Relaxed structures from a DFT study of the ligand transfer F* + SiCl4 → Cl* + SiFCl3, which hands Cl to a top Ca atom (originally bonded to 7 F) on CaF2(111)

They can include metastable forms and reference structures, such as a clean host or a free molecule. Learned potentials proposed many of the starting structures, and made any amorphous part.

A slab (Ca36Cl4F72Si), relaxed in r2SCAN+rVV10 with the first 24 atoms held:
113
Lattice="13.2681 0 0 6.634 11.4905 0 0 0 25" pbc="T T F"
F -0.001 0 6.001
F 6.634 0 6
F 3.317 1.915 6
F 9.951 1.915 6.002
F 6.633 3.83 6.001
F 13.267 3.83 6.002
F 3.317 5.744 6
F 9.951 5.745 6
F 6.634 7.66 6.001
F 13.268 7.66 6.001
F 9.951 9.575 6.001
F 16.585 9.576 6.002
Ca 2.211 -0.001 6.802
Ca 8.845 0 6.802
Ca 5.528 1.914 6.802
Ca 12.162 1.915 6.802
Ca 2.211 3.83 6.802
Ca 8.845 3.83 6.802
Ca 5.528 5.745 6.802
Ca 12.162 5.745 6.802
Ca 8.845 7.66 6.802
Ca 15.479 7.66 6.802
Ca 5.528 9.575 6.802
Ca 12.162 9.575 6.802
F 11.053 0 7.586
F 1.107 1.912 7.586
F 7.743 1.922 7.591
F 4.425 3.827 7.586
F 11.057 3.832 7.586
F 7.741 5.748 7.586
F 14.377 5.738 7.591
F 11.061 7.668 7.604
F 17.688 7.659 7.586
F 7.732 9.575 7.591
F 14.364 9.575 7.604
F 11.06 11.482 7.604
F 5.527 1.903 9.132
F 12.162 1.915 9.127
F 2.223 3.808 9.136
F 8.858 3.851 9.136
F 5.528 5.745 9.127
F 12.161 5.756 9.133
F 8.855 7.664 9.132
F 15.47 7.667 9.133
F 18.771 9.575 9.136
F 8.855 11.485 9.132
F 15.47 11.483 9.133
F 12.162 9.575 9.163
Ca 11.046 0.001 9.915
Ca 1.109 1.905 9.915
Ca 7.744 1.924 9.913
Ca 4.429 3.821 9.915
Ca 11.063 3.838 9.915
Ca 14.379 5.735 9.913
Ca 7.743 5.755 9.915
Ca 17.68 7.659 9.915
Ca 7.729 9.575 9.913
Ca 11.067 7.677 9.954
Ca 14.353 9.575 9.954
Ca 11.066 11.473 9.954
F 6.648 0.025 10.733
F 3.343 1.869 10.742
F 9.95 1.916 10.688
F 6.636 3.83 10.688
F 13.27 3.829 10.688
F 3.316 5.742 10.687
F 9.977 5.79 10.743
F 13.282 7.635 10.733
F 6.633 7.661 10.688
F 9.921 9.574 10.732
F 16.533 9.575 10.742
F 6.632 11.489 10.687
F 11.067 0.003 12.223
F 14.365 1.921 12.223
F 7.763 1.956 12.247
F 4.421 3.841 12.223
F 11.056 3.818 12.222
F 7.731 5.738 12.223
F 14.397 5.703 12.246
F 4.432 7.656 12.222
F 7.691 9.575 12.246
F 11.126 7.781 12.359
F 14.235 9.575 12.359
F 11.125 11.369 12.359
Ca 13.236 0.008 13.028
Ca 9.974 1.936 13.028
Ca 13.276 3.799 13.028
Ca 6.641 3.86 13.027
Ca 3.34 5.722 13.028
Ca 6.603 7.651 13.028
Ca 6.698 0.111 13.081
Ca 3.318 1.912 13.051
Ca 9.951 5.746 13.051
Ca 13.332 7.547 13.08
Ca 9.821 9.575 13.081
Ca 16.583 9.575 13.051
F 2.157 0.039 13.77
F 8.907 0.026 13.77
F 12.162 1.914 13.829
F 5.52 1.981 13.769
F 2.222 3.809 13.829
F 8.858 3.85 13.828
F 5.528 5.745 13.828
F 12.154 5.678 13.769
F 8.791 7.619 13.77
F 15.542 7.633 13.77
F 18.773 9.575 13.828
F 12.163 9.576 14.339
Cl 13.208 7.763 16.002
Cl 10.073 9.573 16.003
Cl 13.209 11.385 16.004
Si 12.164 9.574 16.139
Cl 12.163 9.572 18.248

A slab (Ca36Cl4F72Si), relaxed in r2SCAN+rVV10 with the first 24 atoms held:
113
Lattice="13.2681 0 0 6.634 11.4905 0 0 0 25" pbc="T T F"
F -0.001 0 6.001
F 6.634 0 6
F 3.317 1.915 6
F 9.951 1.915 6.002
F 6.633 3.83 6
F 13.267 3.83 6.002
F 3.317 5.744 6
F 9.951 5.745 6
F 6.634 7.66 6.001
F 13.268 7.66 6.001
F 9.951 9.575 6.001
F 16.585 9.576 6.002
Ca 2.211 -0.001 6.802
Ca 8.845 0 6.802
Ca 5.528 1.914 6.802
Ca 12.162 1.915 6.802
Ca 2.211 3.83 6.802
Ca 8.845 3.83 6.802
Ca 5.528 5.745 6.802
Ca 12.162 5.745 6.802
Ca 8.845 7.66 6.802
Ca 15.479 7.66 6.802
Ca 5.528 9.575 6.802
Ca 12.162 9.575 6.802
F 4.423 -0.001 7.593
F 11.056 -0.001 7.591
F 1.106 1.914 7.59
F 7.739 1.915 7.592
F 4.423 3.83 7.591
F 11.056 3.831 7.591
F 7.74 5.745 7.591
F 14.374 5.745 7.591
F 4.422 7.659 7.591
F 11.057 7.661 7.593
F 7.74 9.576 7.592
F 14.373 9.574 7.593
F 5.528 1.914 9.136
F 12.162 1.914 9.133
F 2.212 3.831 9.133
F 8.844 3.83 9.134
F 5.528 5.745 9.134
F 12.162 5.747 9.135
F 8.845 7.661 9.135
F 15.478 7.659 9.136
F 5.528 9.573 9.134
F 12.162 9.575 9.138
F 8.847 11.489 9.135
F 15.477 11.489 9.135
Ca 4.422 0 9.928
Ca 1.106 1.914 9.92
Ca 7.738 1.915 9.924
Ca 4.423 3.831 9.923
Ca 11.056 3.83 9.92
Ca 7.739 5.745 9.924
Ca 14.374 5.746 9.923
Ca 4.422 7.66 9.923
Ca 11.057 7.661 9.928
Ca 7.74 9.574 9.923
Ca 14.372 9.575 9.928
Ca 17.69 11.489 9.92
F 0 -0.001 10.707
F 6.633 0 10.718
F 3.317 1.917 10.711
F 9.95 1.914 10.708
F 6.633 3.831 10.714
F 13.268 3.83 10.707
F 3.318 5.744 10.714
F 9.949 5.745 10.712
F 6.634 7.659 10.713
F 13.268 7.66 10.717
F 9.95 9.575 10.718
F 16.585 9.573 10.711
F 14.373 1.917 12.249
F 11.055 3.828 12.248
F 17.693 11.489 12.248
F 4.416 0.007 12.263
F 7.74 1.92 12.256
F 4.423 3.829 12.258
F 7.739 5.745 12.258
F 14.376 5.742 12.255
F 4.423 7.66 12.257
F 11.054 7.651 12.263
F 7.735 9.573 12.255
F 14.382 9.576 12.264
Ca 13.26 0.001 13.037
Ca 3.316 1.916 13.045
Ca 9.955 1.919 13.038
Ca 6.634 3.831 13.047
Ca 13.27 3.824 13.038
Ca 3.318 5.745 13.047
Ca 9.948 5.743 13.045
Ca 6.632 7.659 13.047
Ca 16.586 9.574 13.044
Ca 6.639 0.007 13.051
Ca 13.271 7.65 13.051
Ca 9.94 9.576 13.051
F 2.187 0.011 13.837
F 8.867 0.015 13.836
F 12.162 1.914 13.841
F 2.21 3.83 13.846
F 8.847 3.83 13.846
F 5.527 5.745 13.847
F 12.164 5.718 13.837
F 8.842 7.658 13.849
F 15.482 7.657 13.849
F 12.162 9.576 13.794
F 18.795 9.576 13.846
F 5.528 1.917 13.851
Cl 12.421 7.664 16.261
Cl 10.38 10.305 16.264
Cl 13.69 10.754 16.26
Si 12.164 9.575 16.89
Cl 12.166 9.574 18.914

A slab (Ca36Cl4F72Si), relaxed in r2SCAN+rVV10 with the first 24 atoms held:
113
Lattice="13.2681 0 0 6.634 11.4905 0 0 0 25" pbc="T T F"
F -0.001 0 6.001
F 6.634 0 6
F 3.317 1.915 6
F 9.951 1.915 6.002
F 6.633 3.83 6
F 13.267 3.83 6.002
F 3.317 5.744 6
F 9.951 5.745 6
F 6.634 7.66 6.001
F 13.268 7.66 6.001
F 9.951 9.575 6.001
F 16.585 9.576 6.002
Ca 2.211 -0.001 6.802
Ca 8.845 0 6.802
Ca 5.528 1.914 6.802
Ca 12.162 1.915 6.802
Ca 2.211 3.83 6.802
Ca 8.845 3.83 6.802
Ca 5.528 5.745 6.802
Ca 12.162 5.745 6.802
Ca 8.845 7.66 6.802
Ca 15.479 7.66 6.802
Ca 5.528 9.575 6.802
Ca 12.162 9.575 6.802
F 4.422 -0.001 7.59
F 11.057 -0.001 7.593
F 1.106 1.914 7.591
F 7.74 1.915 7.59
F 4.423 3.83 7.591
F 11.057 3.83 7.592
F 7.739 5.745 7.591
F 14.374 5.745 7.591
F 4.422 7.66 7.593
F 11.056 7.66 7.591
F 7.739 9.575 7.593
F 14.373 9.575 7.591
F 5.528 1.914 9.133
F 12.163 1.914 9.136
F 8.846 3.831 9.133
F 15.478 3.83 9.134
F 5.528 5.747 9.135
F 12.162 5.745 9.134
F 8.844 7.66 9.135
F 15.479 7.661 9.136
F 5.528 9.575 9.138
F 12.162 9.574 9.134
F 8.843 11.489 9.135
F 15.481 11.489 9.135
Ca 11.057 -0.001 9.928
Ca 1.104 1.914 9.923
Ca 7.74 1.915 9.92
Ca 4.422 3.83 9.92
Ca 11.057 3.83 9.924
Ca 7.74 5.745 9.923
Ca 14.373 5.745 9.924
Ca 4.423 7.66 9.929
Ca 11.057 7.659 9.924
Ca 7.739 9.575 9.928
Ca 14.374 9.574 9.924
Ca 11.056 11.489 9.92
F -0.001 -0.001 10.718
F 3.316 1.914 10.707
F 9.951 1.916 10.711
F 6.634 3.831 10.707
F 13.268 3.831 10.714
F 3.315 5.744 10.711
F 9.952 5.744 10.714
F 6.634 7.66 10.718
F 13.268 7.659 10.714
F 9.952 9.573 10.711
F 16.585 9.574 10.719
F 13.269 11.489 10.707
F 4.425 -0.001 12.248
F 7.738 1.917 12.248
F 4.421 3.826 12.247
F 11.05 0.006 12.263
F 14.373 1.918 12.256
F 11.057 3.83 12.257
F 7.743 5.742 12.256
F 14.373 5.745 12.257
F 4.419 7.651 12.264
F 11.057 7.659 12.257
F 7.749 9.576 12.263
F 14.37 9.574 12.257
Ca 6.627 0.001 13.038
Ca 3.321 1.919 13.038
Ca 9.95 1.917 13.044
Ca 6.636 3.823 13.037
Ca 13.268 3.831 13.047
Ca 3.315 5.742 13.045
Ca 9.952 5.744 13.047
Ca 13.267 7.659 13.048
Ca 9.953 9.574 13.044
Ca 0.005 0.007 13.051
Ca 6.638 7.65 13.052
Ca 16.576 9.576 13.053
F 2.234 0.014 13.836
F 8.82 0.013 13.837
F 5.528 1.915 13.841
F 12.162 1.917 13.85
F 2.212 3.83 13.845
F 8.845 3.828 13.845
F 5.529 5.717 13.836
F 12.162 5.745 13.847
F 8.848 7.658 13.849
F 5.529 9.575 13.795
F 12.161 9.576 13.845
F 15.477 7.658 13.85
Cl 5.759 7.656 16.266
Cl 17.017 10.323 16.263
Cl 7.064 10.731 16.268
Si 18.791 9.57 16.893
Cl 18.786 9.57 18.917
